Relaxed structures from a DFT study of the etch step (*GeH)(*Si)2SiH + HCl(g) → (*GeH)(*Si)SiHCl + *SiH (HCl breaking the Si-Si back bond) on Si0.5Ge0.5(100)-(2×1), with one H on each dimer atom

They can include metastable forms, forms that only their symmetry keeps from distorting, and reference structures, such as a clean host or a free molecule. Many lattices were held, and may come from another functional. Learned potentials proposed many of the starting structures, and made any amorphous part.

A slab (1 Cl, 28 Ge, 25 H and 28 Si atoms), relaxed in r2SCAN+rVV10 with the first 32 atoms held:
82
Lattice="11.0667 0 0 0 11.0667 0 0 0 25" pbc="T T F"
H 3.598 0.842 6.015
H 9.121 0.841 6.005
H 4.704 1.916 6.021
H 10.257 1.954 6.036
H 0.807 3.582 6.037
H 6.372 3.599 6.016
H 1.93 4.685 6.029
H 7.483 4.721 6.046
H 9.133 6.326 6.044
H 3.584 6.371 6
H 4.724 7.489 6.036
H 10.237 7.505 6.044
H 0.831 9.102 6.049
H 6.342 9.119 6.042
H 1.928 10.234 6.016
H 7.467 10.225 6.018
Ge 2.767 0 6.959
Ge 8.3 0 6.959
Si 0 2.767 6.959
Ge 5.533 2.767 6.959
Ge 2.767 5.533 6.959
Si 8.3 5.533 6.959
Si 0 8.3 6.959
Si 5.533 8.3 6.959
Si 1.383 1.383 8.343
Ge 6.917 1.383 8.343
Si 4.15 4.15 8.343
Ge 9.683 4.15 8.343
Si 1.383 6.917 8.343
Si 6.917 6.917 8.343
Ge 4.15 9.683 8.343
Ge 9.683 9.683 8.343
Si 2.72 2.808 9.674
Si 0.053 5.511 9.706
Ge 5.534 5.534 9.728
Ge 2.753 8.28 9.746
Si 8.256 8.3 9.689
Si 5.547 11.048 9.718
Ge 11.065 0.048 9.765
Ge 8.334 2.743 9.793
Ge 4.113 1.386 10.991
Ge 9.663 6.897 10.992
Si 1.362 4.122 11.139
Si 6.939 4.168 11.071
Si 1.398 9.707 11.065
Si 9.721 1.404 11.24
Ge 4.158 6.918 11.228
Ge 6.905 9.667 11.172
Ge 5.535 2.777 12.367
Si 8.282 5.542 12.376
Ge 11.051 8.326 12.366
Si 2.767 11.057 12.371
Si 0.037 2.767 12.601
Ge 2.723 5.485 12.621
Si 5.538 8.303 12.645
Ge 8.341 11.064 12.638
Si 1.465 1.293 13.844
Si 4.088 9.772 13.841
Ge 6.831 1.44 13.937
Ge 9.63 4.237 13.888
Si 6.985 6.841 13.852
Ge 1.278 6.979 13.932
Si 9.773 9.609 13.916
Ge 4.223 4.075 13.954
Si 5.007 0.444 15.115
Si 6.056 5.085 15.121
Ge 8.789 7.792 15.136
Ge 2.275 8.862 15.127
Si 0.517 10.575 15.058
Ge 3.278 2.17 15.166
Ge 7.76 3.325 15.182
Si 10.518 6.063 15.16
H 5.362 0.026 16.503
H 5.708 5.5 16.511
H 0.171 10.948 16.471
H 2.883 2.507 16.616
H 8.126 2.975 16.638
H 10.864 5.707 16.564
H 8.36 8.174 16.569
H 2.662 8.535 16.587
H 0.103 1.586 17.059
Cl 0.003 2.815 17.433

A slab (1 Cl, 28 Ge, 25 H and 28 Si atoms), relaxed in r2SCAN+rVV10 with the first 32 atoms held:
82
Lattice="11.0667 0 0 0 11.0667 0 0 0 25" pbc="T T F"
H 3.598 0.842 6.015
H 9.121 0.841 6.005
H 4.704 1.916 6.021
H 10.257 1.954 6.036
H 0.807 3.582 6.037
H 6.372 3.599 6.016
H 1.93 4.685 6.029
H 7.483 4.721 6.046
H 9.133 6.326 6.044
H 3.584 6.371 6
H 4.724 7.489 6.036
H 10.237 7.505 6.044
H 0.831 9.102 6.049
H 6.342 9.119 6.042
H 1.928 10.234 6.016
H 7.467 10.225 6.018
Ge 2.767 0 6.959
Ge 8.3 0 6.959
Si 0 2.767 6.959
Ge 5.533 2.767 6.959
Ge 2.767 5.533 6.959
Si 8.3 5.533 6.959
Si 0 8.3 6.959
Si 5.533 8.3 6.959
Si 1.383 1.383 8.343
Ge 6.917 1.383 8.343
Si 4.15 4.15 8.343
Ge 9.683 4.15 8.343
Si 1.383 6.917 8.343
Si 6.917 6.917 8.343
Ge 4.15 9.683 8.343
Ge 9.683 9.683 8.343
Si 2.724 2.807 9.674
Si 0.055 5.512 9.705
Ge 5.533 5.533 9.728
Ge 2.752 8.28 9.745
Si 8.257 8.301 9.689
Si 5.55 11.048 9.719
Ge 11.062 0.047 9.765
Ge 8.331 2.742 9.793
Ge 4.119 1.386 10.992
Ge 9.666 6.899 10.992
Si 1.365 4.122 11.136
Si 6.932 4.162 11.072
Si 1.395 9.704 11.062
Si 9.712 1.398 11.239
Ge 4.159 6.919 11.227
Ge 6.909 9.667 11.175
Ge 5.537 2.77 12.384
Si 8.278 5.542 12.364
Ge 11.049 8.329 12.374
Si 2.767 11.055 12.36
Si 0.036 2.759 12.584
Ge 2.726 5.487 12.619
Si 5.535 8.31 12.645
Ge 8.336 11.061 12.654
Si 1.458 1.284 13.823
Si 6.979 6.835 13.843
Si 4.082 9.778 13.838
Ge 9.627 4.23 13.86
Ge 1.29 6.984 13.933
Si 9.789 9.622 13.935
Ge 6.824 1.431 13.966
Ge 4.22 4.078 13.96
Si 4.979 0.449 15.13
Si 6.061 5.084 15.124
Si 10.535 6.035 15.142
Ge 8.809 7.765 15.106
Ge 2.274 8.874 15.13
Si 0.526 10.595 15.089
Ge 3.25 2.177 15.155
Ge 7.772 3.328 15.182
H 5.294 0.022 16.521
H 5.719 5.508 16.513
H 10.861 5.651 16.546
H 0.213 11.009 16.485
H 2.811 2.516 16.597
H 8.188 3.023 16.637
H 8.372 8.106 16.563
H 2.681 8.532 16.582
H 8.341 9.852 17.088
Cl 8.297 0.043 17.376

A slab (1 Cl, 28 Ge, 25 H and 28 Si atoms), relaxed in r2SCAN+rVV10 with the first 32 atoms held:
82
Lattice="11.0667 0 0 0 11.0667 0 0 0 25" pbc="T T F"
H 3.598 0.842 6.015
H 9.121 0.841 6.005
H 4.704 1.916 6.021
H 10.257 1.954 6.036
H 0.807 3.582 6.037
H 6.372 3.599 6.016
H 1.93 4.685 6.029
H 7.483 4.721 6.046
H 9.133 6.326 6.044
H 3.584 6.371 6
H 4.724 7.489 6.036
H 10.237 7.505 6.044
H 0.831 9.102 6.049
H 6.342 9.119 6.042
H 1.928 10.234 6.016
H 7.467 10.225 6.018
Ge 2.767 0 6.959
Ge 8.3 0 6.959
Si 0 2.767 6.959
Ge 5.533 2.767 6.959
Ge 2.767 5.533 6.959
Si 8.3 5.533 6.959
Si 0 8.3 6.959
Si 5.533 8.3 6.959
Si 1.383 1.383 8.343
Ge 6.917 1.383 8.343
Si 4.15 4.15 8.343
Ge 9.683 4.15 8.343
Si 1.383 6.917 8.343
Si 6.917 6.917 8.343
Ge 4.15 9.683 8.343
Ge 9.683 9.683 8.343
Si 2.721 2.803 9.687
Si 0.062 5.492 9.713
Ge 5.53 5.54 9.726
Ge 2.752 8.291 9.747
Si 8.263 8.295 9.682
Si 5.52 11.058 9.71
Ge 0.002 0.05 9.767
Ge 8.347 2.742 9.79
Ge 4.093 1.377 11.025
Ge 9.677 6.889 10.982
Si 6.949 4.171 11.051
Si 1.406 9.723 11.077
Ge 6.87 9.658 11.12
Si 9.725 1.398 11.248
Si 1.364 4.094 11.174
Ge 4.153 6.93 11.226
Ge 5.547 2.794 12.351
Si 8.295 5.538 12.362
Ge 11.06 8.331 12.351
Si 2.757 11.044 12.442
Ge 2.714 5.512 12.621
Si 5.555 8.305 12.636
Ge 8.266 11.064 12.56
Si 0.043 2.719 12.667
Si 7.01 6.844 13.838
Si 9.643 9.566 13.78
Ge 6.842 1.46 13.919
Ge 4.279 4.148 13.914
Ge 9.644 4.247 13.883
Ge 1.273 7.014 13.946
Si 4.136 9.769 13.869
Si 1.525 1.294 13.977
H 10.556 10.475 14.512
Si 5.037 0.485 15.124
Ge 3.372 2.286 15.143
Si 6.095 5.107 15.116
Ge 8.783 7.802 15.133
Ge 7.785 3.333 15.177
Si 10.516 6.078 15.165
Ge 2.428 8.749 15.216
Si 1.32 10.823 15.821
H 5.403 0.084 16.513
H 5.725 5.52 16.501
H 3.016 8.182 16.531
H 8.333 8.221 16.546
H 2.972 2.656 16.588
H 8.179 2.969 16.625
H 10.86 5.689 16.563
H 2.348 0.266 16.776
Cl 10.734 10.756 17.081

A slab (1 Cl, 28 Ge, 25 H and 28 Si atoms), relaxed in r2SCAN+rVV10 with the first 32 atoms held:
82
Lattice="11.0667 0 0 0 11.0667 0 0 0 25" pbc="T T F"
H 3.598 0.842 6.015
H 9.121 0.841 6.006
H 4.704 1.916 6.021
H 10.257 1.954 6.036
H 0.807 3.582 6.037
H 6.372 3.599 6.017
H 1.93 4.685 6.029
H 7.483 4.721 6.046
H 9.133 6.326 6.044
H 3.584 6.371 6
H 4.724 7.488 6.036
H 10.237 7.505 6.044
H 0.831 9.102 6.049
H 6.342 9.119 6.042
H 1.928 10.234 6.017
H 7.467 10.225 6.018
Ge 2.767 0 6.959
Ge 8.3 0 6.959
Si 0 2.767 6.959
Ge 5.533 2.767 6.959
Ge 2.767 5.533 6.959
Si 8.3 5.533 6.959
Si 0 8.3 6.959
Si 5.533 8.3 6.959
Si 1.383 1.383 8.343
Ge 6.917 1.383 8.343
Si 4.15 4.15 8.343
Ge 9.683 4.15 8.343
Si 1.383 6.917 8.343
Si 6.917 6.917 8.343
Ge 4.15 9.683 8.343
Ge 9.683 9.683 8.343
Si 2.73 2.8 9.666
Si 0.042 5.54 9.694
Ge 5.529 5.535 9.726
Ge 2.744 8.279 9.748
Si 8.261 8.301 9.702
Si 5.567 11.038 9.73
Ge 11.061 0.041 9.766
Ge 8.333 2.728 9.791
Ge 4.121 1.37 10.989
Ge 9.672 6.917 11.024
Si 1.374 4.16 11.078
Si 6.931 4.152 11.054
Si 1.379 9.694 11.075
Si 9.723 1.394 11.247
Ge 4.157 6.927 11.227
Ge 6.938 9.667 11.216
Si 8.259 5.534 12.35
Ge 5.544 2.754 12.37
Ge 0.002 8.329 12.443
Si 2.753 11.045 12.358
Si 0.039 2.837 12.502
Ge 2.735 5.465 12.601
Si 5.518 8.314 12.66
Ge 8.394 11.052 12.729
Si 1.478 1.41 13.703
Ge 9.61 4.219 13.836
Si 6.925 6.785 13.825
Ge 4.215 4.044 13.945
Si 4.046 9.777 13.863
Ge 6.815 1.418 13.965
Ge 1.297 6.916 13.955
Si 9.779 9.532 14.062
H 0.506 0.537 14.412
Si 4.958 0.455 15.139
Si 6.036 5.045 15.119
Si 10.496 5.999 15.147
Ge 8.709 7.676 15.123
Ge 3.22 2.179 15.158
Ge 7.768 3.309 15.176
Ge 2.387 8.7 15.226
Si 0.282 9.73 15.861
H 5.3 0.04 16.53
H 5.694 5.481 16.504
H 10.828 5.586 16.541
H 3.014 8.165 16.536
H 2.767 2.555 16.582
H 8.201 2.985 16.623
H 8.284 8.029 16.566
H 10.882 8.688 16.824
Cl 0.309 0.348 17.073
